Relaxed structures: Fm-3m LiCl(100) on I-42d CaGeN2(100)

6 cells of LiCl(100) on 2 of CaGeN2(100), with [011] along [001]; the film is strained by +0.8% and −1.7% in the plane and +0.5% along its normal. The learned potential PET-MAD placed the film on the substrate, for up to three pairs of terminations. DFT then relaxed up to 6 Å on each side of the interface, with the rest of the substrate held and the rest of the film rigid, and the same atoms of each slab alone.

The interface (28 Ca, 48 Cl, 28 Ge, 48 Li and 56 N atoms), relaxed in r2SCAN+rVV10:
208
Lattice="0 7.0669 0 -10.8705 0 0 0 0 51.84" pbc="T T F"
N -7.6 0.065 6.578
N -2.165 0.065 6.578
N -9.196 2.83 6.597
N -3.761 2.83 6.597
Ca -7.935 5.045 7.314
Ca -2.5 5.045 7.314
Ca -5.449 0.143 7.38
Ca -0.014 0.143 7.38
Ge -8.079 1.562 7.414
Ge -2.644 1.562 7.414
Ge -10.455 3.284 7.754
Ge -5.019 3.284 7.754
N -6.617 2.614 8.237
N -1.181 2.614 8.237
N -9.876 4.641 8.797
N -4.441 4.641 8.797
N -9.026 1.238 9.032
N -3.59 1.238 9.032
N -6.795 6.224 9.282
N -1.36 6.224 9.282
Ca -8.167 3.447 10.144
Ca -2.732 3.447 10.144
Ge -8.179 0.031 10.201
Ge -2.743 0.031 10.201
Ge -5.467 5.347 10.224
Ge -0.031 5.347 10.224
Ca -5.473 1.644 10.32
Ca -0.038 1.644 10.32
N -9.555 6.245 11.137
N -4.12 6.245 11.137
N -6.368 4.351 11.524
N -0.933 4.351 11.524
N -7.249 0.808 11.631
N -1.814 0.808 11.631
N -9.512 2.65 12.004
N -4.076 2.65 12.004
Ca -5.435 0 12.933
Ca 0 0 12.933
Ge -8.153 1.767 12.933
Ge -2.718 1.767 12.933
Ge -5.435 3.533 12.933
Ge 0 3.533 12.933
Ca -8.153 5.3 12.933
Ca -2.718 5.3 12.933
N -6.794 2.65 13.861
N -1.359 2.65 13.861
N -9.081 0.883 14.292
N -3.646 0.883 14.292
N -9.942 4.417 14.292
N -4.507 4.417 14.292
N -6.794 6.184 14.722
N -1.359 6.184 14.722
Ge -8.153 0 15.65
Ge -2.718 0 15.65
Ca -5.435 1.767 15.65
Ca 0 1.767 15.65
Ca -8.153 3.533 15.65
Ca -2.718 3.533 15.65
Ge -5.435 5.3 15.65
Ge 0 5.3 15.65
N -9.512 6.184 16.579
N -4.076 6.184 16.579
N -7.224 0.883 17.009
N -1.789 0.883 17.009
N -6.364 4.417 17.009
N -0.928 4.417 17.009
N -9.512 2.65 17.439
N -4.076 2.65 17.439
Ca -5.435 0 18.368
Ca 0 0 18.368
Ge -8.153 1.767 18.368
Ge -2.718 1.767 18.368
Ge -5.435 3.533 18.368
Ge 0 3.533 18.368
Ca -8.153 5.3 18.368
Ca -2.718 5.3 18.368
N -6.794 2.65 19.297
N -1.359 2.65 19.297
N -9.081 0.785 19.643
N -3.633 0.833 19.676
N -9.932 4.319 19.791
N -4.511 4.409 19.763
N -1.331 6.208 20.125
N -6.753 6.256 20.21
Ca -10.751 1.825 20.985
Ge -8.176 0.035 21.098
Ge -2.673 0.034 21.067
Ca -5.448 1.491 21.057
Ca -2.725 3.415 21.103
Ge -10.844 5.35 21.058
Ge -5.397 5.355 21.122
Ca -8.082 3.518 21.175
N -9.528 6.212 22.026
N -4.077 6.282 22.047
N -7.412 1.282 22.247
N -1.764 1.265 22.161
N -1.015 4.617 22.437
N -6.424 4.566 22.517
N -4.218 2.555 23.021
N -9.54 2.917 23.215
Ge -5.771 3.28 23.573
Ge -0.329 3.444 23.617
Ge -2.673 1.633 23.738
Ge -8.261 1.583 23.892
Ca -2.967 5.074 23.914
Ca -0.184 7.034 23.887
Ca -8.325 5.159 24.073
Ca -5.195 0.38 24.381
N -1.705 2.926 24.625
N -2.852 0.139 24.687
N -8.913 0.186 24.766
N -6.843 2.485 24.752
Cl -5.003 5.011 25.797
Cl -0.259 5.175 26.096
Li -1.627 3.22 26.503
Li -2.527 0.334 26.569
Li -6.467 2.963 26.618
Li -9.347 7.046 26.63
Cl -4.58 1.37 27.201
Cl -7.974 4.947 27.275
Cl -0.496 1.456 27.39
Cl -7.925 1.463 27.714
Li -9.553 3.138 27.656
Li -6.342 6.775 27.674
Li -4.292 1.522 29.794
Cl -2.479 3.275 29.813
Cl -2.522 6.732 29.841
Li -0.704 1.396 29.891
Cl -9.8 3.286 29.999
Cl -6.08 3.252 30.011
Li -7.942 4.981 29.99
Cl -9.764 6.729 30.037
Cl -6.065 6.689 29.99
Li -7.929 1.459 30.083
Li -4.264 4.929 30.157
Li -0.717 5.07 30.15
Cl -7.93 1.459 32.538
Cl -4.306 1.459 32.538
Cl -0.683 1.459 32.538
Li -9.741 3.226 32.538
Li -6.118 3.226 32.538
Li -2.494 3.226 32.538
Cl -7.93 4.993 32.538
Cl -4.306 4.993 32.538
Cl -0.683 4.993 32.538
Li -9.741 6.759 32.538
Li -6.118 6.759 32.538
Li -2.494 6.759 32.538
Li -7.93 1.459 35.092
Li -4.306 1.459 35.092
Li -0.683 1.459 35.092
Cl -9.741 3.226 35.092
Cl -6.118 3.226 35.092
Cl -2.494 3.226 35.092
Li -7.93 4.993 35.092
Li -4.306 4.993 35.092
Li -0.683 4.993 35.092
Cl -9.741 6.759 35.092
Cl -6.118 6.759 35.092
Cl -2.494 6.759 35.092
Cl -7.93 1.459 37.646
Cl -4.306 1.459 37.646
Cl -0.683 1.459 37.646
Li -9.741 3.226 37.646
Li -6.118 3.226 37.646
Li -2.494 3.226 37.646
Cl -7.93 4.993 37.646
Cl -4.306 4.993 37.646
Cl -0.683 4.993 37.646
Li -9.741 6.759 37.646
Li -6.118 6.759 37.646
Li -2.494 6.759 37.646
Li -7.93 1.459 40.199
Li -4.306 1.459 40.199
Li -0.683 1.459 40.199
Cl -9.741 3.226 40.199
Cl -6.118 3.226 40.199
Cl -2.494 3.226 40.199
Li -7.93 4.993 40.199
Li -4.306 4.993 40.199
Li -0.683 4.993 40.199
Cl -9.741 6.759 40.199
Cl -6.118 6.759 40.199
Cl -2.494 6.759 40.199
Cl -7.93 1.457 42.725
Cl -4.306 1.457 42.725
Cl -0.683 1.457 42.725
Cl -7.93 4.991 42.725
Cl -4.306 4.991 42.725
Cl -0.683 4.991 42.725
Li -9.733 3.232 42.791
Li -6.11 3.232 42.791
Li -2.486 3.232 42.791
Li -9.733 6.765 42.791
Li -6.11 6.765 42.791
Li -2.486 6.765 42.791
Li -7.927 1.461 45.16
Li -4.303 1.461 45.16
Li -0.68 1.461 45.16
Li -7.927 4.995 45.16
Li -4.303 4.995 45.16
Li -0.68 4.995 45.16
Cl -9.739 3.223 45.337
Cl -6.115 3.223 45.337
Cl -2.491 3.223 45.337
Cl -9.739 6.756 45.337
Cl -6.115 6.756 45.337
Cl -2.491 6.756 45.337

The strained slab of Fm-3m LiCl(100) alone (48 Cl and 48 Li atoms), relaxed in r2SCAN+rVV10:
96
Lattice="0 7.0669 0 -10.8705 0 0 0 0 32" pbc="T T F"
Cl -0.651 1.449 7.03
Cl -7.899 1.457 7.028
Cl -4.275 1.451 7.029
Cl -7.916 4.994 7.028
Cl -4.291 4.987 7.031
Cl -0.669 4.98 7.03
Li -9.72 3.222 7.213
Li -6.098 3.228 7.218
Li -2.477 3.221 7.219
Li -9.731 6.755 7.213
Li -6.097 6.764 7.215
Li -2.477 6.755 7.218
Li -7.909 1.45 9.555
Li -4.288 1.458 9.567
Li -0.657 1.454 9.564
Cl -9.725 3.222 9.64
Cl -6.1 3.223 9.641
Cl -2.473 3.222 9.645
Li -7.922 4.991 9.554
Li -4.29 4.995 9.562
Li -0.666 4.986 9.569
Cl -9.716 6.755 9.642
Cl -6.093 6.755 9.641
Cl -2.473 6.756 9.643
Cl -7.908 1.458 12.173
Cl -4.285 1.458 12.173
Cl -0.661 1.458 12.173
Li -9.72 3.224 12.173
Li -6.097 3.224 12.173
Li -2.473 3.224 12.173
Cl -7.908 4.991 12.173
Cl -4.285 4.991 12.173
Cl -0.661 4.991 12.173
Li -9.72 6.758 12.173
Li -6.097 6.758 12.173
Li -2.473 6.758 12.173
Li -7.908 1.458 14.727
Li -4.285 1.458 14.727
Li -0.661 1.458 14.727
Cl -9.72 3.224 14.727
Cl -6.097 3.224 14.727
Cl -2.473 3.224 14.727
Li -7.908 4.991 14.727
Li -4.285 4.991 14.727
Li -0.661 4.991 14.727
Cl -9.72 6.758 14.727
Cl -6.097 6.758 14.727
Cl -2.473 6.758 14.727
Cl -7.908 1.458 17.281
Cl -4.285 1.458 17.281
Cl -0.661 1.458 17.281
Li -9.72 3.224 17.281
Li -6.097 3.224 17.281
Li -2.473 3.224 17.281
Cl -7.908 4.991 17.281
Cl -4.285 4.991 17.281
Cl -0.661 4.991 17.281
Li -9.72 6.758 17.281
Li -6.097 6.758 17.281
Li -2.473 6.758 17.281
Li -7.908 1.458 19.834
Li -4.285 1.458 19.834
Li -0.661 1.458 19.834
Cl -9.72 3.224 19.834
Cl -6.097 3.224 19.834
Cl -2.473 3.224 19.834
Li -7.908 4.991 19.834
Li -4.285 4.991 19.834
Li -0.661 4.991 19.834
Cl -9.72 6.758 19.834
Cl -6.097 6.758 19.834
Cl -2.473 6.758 19.834
Cl -7.908 1.456 22.36
Cl -4.285 1.456 22.36
Cl -0.661 1.456 22.36
Li -9.712 3.23 22.427
Li -6.088 3.23 22.427
Li -2.465 3.23 22.427
Cl -7.908 4.989 22.36
Cl -4.285 4.989 22.36
Cl -0.661 4.989 22.36
Li -9.712 6.764 22.427
Li -6.088 6.764 22.427
Li -2.465 6.764 22.427
Li -7.906 1.46 24.795
Li -4.282 1.46 24.795
Li -0.659 1.46 24.795
Li -7.906 4.993 24.795
Li -4.282 4.993 24.795
Li -0.659 4.993 24.795
Cl -9.717 3.222 24.972
Cl -6.094 3.222 24.972
Cl -2.47 3.222 24.972
Cl -9.717 6.755 24.972
Cl -6.094 6.755 24.972
Cl -2.47 6.755 24.972

The interface (28 Ca, 48 Cl, 28 Ge, 48 Li and 56 N atoms), relaxed in r2SCAN+rVV10:
208
Lattice="0 7.0669 0 -10.8705 0 0 0 0 53.76" pbc="T T F"
N -9.001 6.686 7.27
N -3.566 6.686 7.27
N -7.928 0.117 7.507
N -2.493 0.117 7.507
Ca -5.62 0.204 8.554
Ca -0.185 0.204 8.554
Ge -8.322 1.911 8.707
Ge -2.887 1.911 8.707
Ge -10.857 3.68 8.67
Ge -5.422 3.68 8.67
Ca -8.158 4.976 8.731
Ca -2.723 4.976 8.731
N -6.727 2.555 9.479
N -1.292 2.555 9.479
N -9.11 0.924 10.067
N -3.675 0.924 10.067
N -9.909 4.194 10.227
N -4.474 4.194 10.227
N -6.777 6.134 10.417
N -1.342 6.134 10.417
Ca -10.809 1.825 11.388
Ca -5.373 1.825 11.388
Ge -10.841 5.295 11.421
Ge -5.406 5.295 11.421
Ge -8.133 7.062 11.371
Ge -2.697 7.062 11.371
Ca -8.072 3.397 11.5
Ca -2.637 3.397 11.5
N -9.494 6.212 12.322
N -4.059 6.212 12.322
N -7.214 0.936 12.711
N -1.778 0.936 12.711
N -6.352 4.46 12.791
N -0.917 4.46 12.791
N -9.512 2.65 13.197
N -4.076 2.65 13.197
Ca -5.435 0 14.126
Ca 0 0 14.126
Ge -8.153 1.767 14.126
Ge -2.718 1.767 14.126
Ge -5.435 3.533 14.126
Ge 0 3.533 14.126
Ca -8.153 5.3 14.126
Ca -2.718 5.3 14.126
N -6.794 2.65 15.054
N -1.359 2.65 15.054
N -9.081 0.883 15.485
N -3.646 0.883 15.485
N -9.942 4.417 15.485
N -4.507 4.417 15.485
N -6.794 6.184 15.915
N -1.359 6.184 15.915
Ge -8.153 0 16.843
Ge -2.718 0 16.843
Ca -5.435 1.767 16.843
Ca 0 1.767 16.843
Ca -8.153 3.533 16.843
Ca -2.718 3.533 16.843
Ge -5.435 5.3 16.843
Ge 0 5.3 16.843
N -9.512 6.184 17.772
N -4.076 6.184 17.772
N -7.224 0.883 18.202
N -1.789 0.883 18.202
N -6.364 4.417 18.202
N -0.928 4.417 18.202
N -9.512 2.65 18.633
N -4.076 2.65 18.633
Ca -5.435 0 19.561
Ca 0 0 19.561
Ge -8.153 1.767 19.561
Ge -2.718 1.767 19.561
Ge -5.435 3.533 19.561
Ge 0 3.533 19.561
Ca -8.153 5.3 19.561
Ca -2.718 5.3 19.561
N -6.794 2.65 20.489
N -1.359 2.65 20.489
N -9.047 0.818 20.874
N -3.666 0.855 20.889
N -4.467 4.349 20.961
N -9.957 4.391 20.958
N -6.781 6.076 21.346
N -1.359 6.177 21.366
Ca -10.761 1.821 22.207
Ge -8.096 7.039 22.227
Ge -2.71 0.042 22.267
Ca -5.368 1.98 22.265
Ca -2.619 3.511 22.335
Ca -8.129 3.575 22.259
Ge -10.862 5.337 22.309
Ge -5.38 5.287 22.305
N -9.49 6.244 23.209
N -1.775 1.258 23.335
N -4.065 6.229 23.257
N -7.118 0.951 23.5
N -6.32 4.206 23.506
N -0.968 4.525 23.707
N -9.468 2.752 24.148
N -3.991 2.791 24.467
Ge -8.203 1.587 24.835
Ge -2.516 1.712 24.961
Ge -0.186 3.419 24.986
Ca -5.16 0.308 25.098
Ge -5.756 3.388 25.073
Ca -8.194 5.375 25.055
Ca -0.08 7.03 25.099
Ca -2.982 5.094 25.198
N -2.72 0.214 25.922
N -5.734 5.163 25.907
N -8.709 0.475 26.121
N -10.518 4.897 26.063
Li -8.917 2.044 27.413
Cl -9.758 4.476 27.647
Li -2.079 0.011 27.701
Cl -6.173 5.123 27.735
Li -8.556 6.767 27.883
Cl -2.879 4.894 28.362
Cl -10.801 1.129 28.544
Cl -6.829 1.476 28.639
Li -1.444 3.007 28.706
Li -5.04 3.183 28.732
Li -4.985 6.927 28.813
Cl -3.372 1.548 28.861
Li -10.505 1.343 31.012
Li -6.986 1.465 31.066
Li -3.169 4.984 31.118
Cl -8.688 6.658 31.08
Li -3.194 1.391 31.244
Cl -8.736 3.21 31.152
Cl -1.39 3.217 31.17
Cl -5.118 3.292 31.174
Cl -5.105 6.682 31.17
Li -10.492 4.985 31.333
Cl -1.447 6.696 31.281
Li -6.978 4.925 31.367
Cl -10.515 1.424 33.744
Cl -6.891 1.424 33.744
Cl -3.268 1.424 33.744
Li -8.703 3.191 33.744
Li -5.079 3.191 33.744
Li -1.456 3.191 33.744
Cl -10.515 4.958 33.744
Cl -6.891 4.958 33.744
Cl -3.268 4.958 33.744
Li -8.703 6.724 33.744
Li -5.079 6.724 33.744
Li -1.456 6.724 33.744
Li -10.515 1.424 36.298
Li -6.891 1.424 36.298
Li -3.268 1.424 36.298
Cl -8.703 3.191 36.298
Cl -5.079 3.191 36.298
Cl -1.456 3.191 36.298
Li -10.515 4.958 36.298
Li -6.891 4.958 36.298
Li -3.268 4.958 36.298
Cl -8.703 6.724 36.298
Cl -5.079 6.724 36.298
Cl -1.456 6.724 36.298
Cl -10.515 1.424 38.852
Cl -6.891 1.424 38.852
Cl -3.268 1.424 38.852
Li -8.703 3.191 38.852
Li -5.079 3.191 38.852
Li -1.456 3.191 38.852
Cl -10.515 4.958 38.852
Cl -6.891 4.958 38.852
Cl -3.268 4.958 38.852
Li -8.703 6.724 38.852
Li -5.079 6.724 38.852
Li -1.456 6.724 38.852
Li -10.515 1.424 41.405
Li -6.891 1.424 41.405
Li -3.268 1.424 41.405
Cl -8.703 3.191 41.405
Cl -5.079 3.191 41.405
Cl -1.456 3.191 41.405
Li -10.515 4.958 41.405
Li -6.891 4.958 41.405
Li -3.268 4.958 41.405
Cl -8.703 6.724 41.405
Cl -5.079 6.724 41.405
Cl -1.456 6.724 41.405
Cl -10.515 1.422 43.931
Cl -6.891 1.422 43.931
Cl -3.268 1.422 43.931
Cl -10.515 4.955 43.931
Cl -6.891 4.955 43.931
Cl -3.268 4.955 43.931
Li -8.695 3.197 43.997
Li -5.071 3.197 43.997
Li -1.448 3.197 43.997
Li -8.695 6.73 43.997
Li -5.071 6.73 43.997
Li -1.448 6.73 43.997
Li -10.512 1.426 46.366
Li -6.888 1.426 46.366
Li -3.265 1.426 46.366
Li -10.512 4.96 46.366
Li -6.888 4.96 46.366
Li -3.265 4.96 46.366
Cl -8.7 3.188 46.543
Cl -5.077 3.188 46.543
Cl -1.453 3.188 46.543
Cl -8.7 6.721 46.543
Cl -5.077 6.721 46.543
Cl -1.453 6.721 46.543
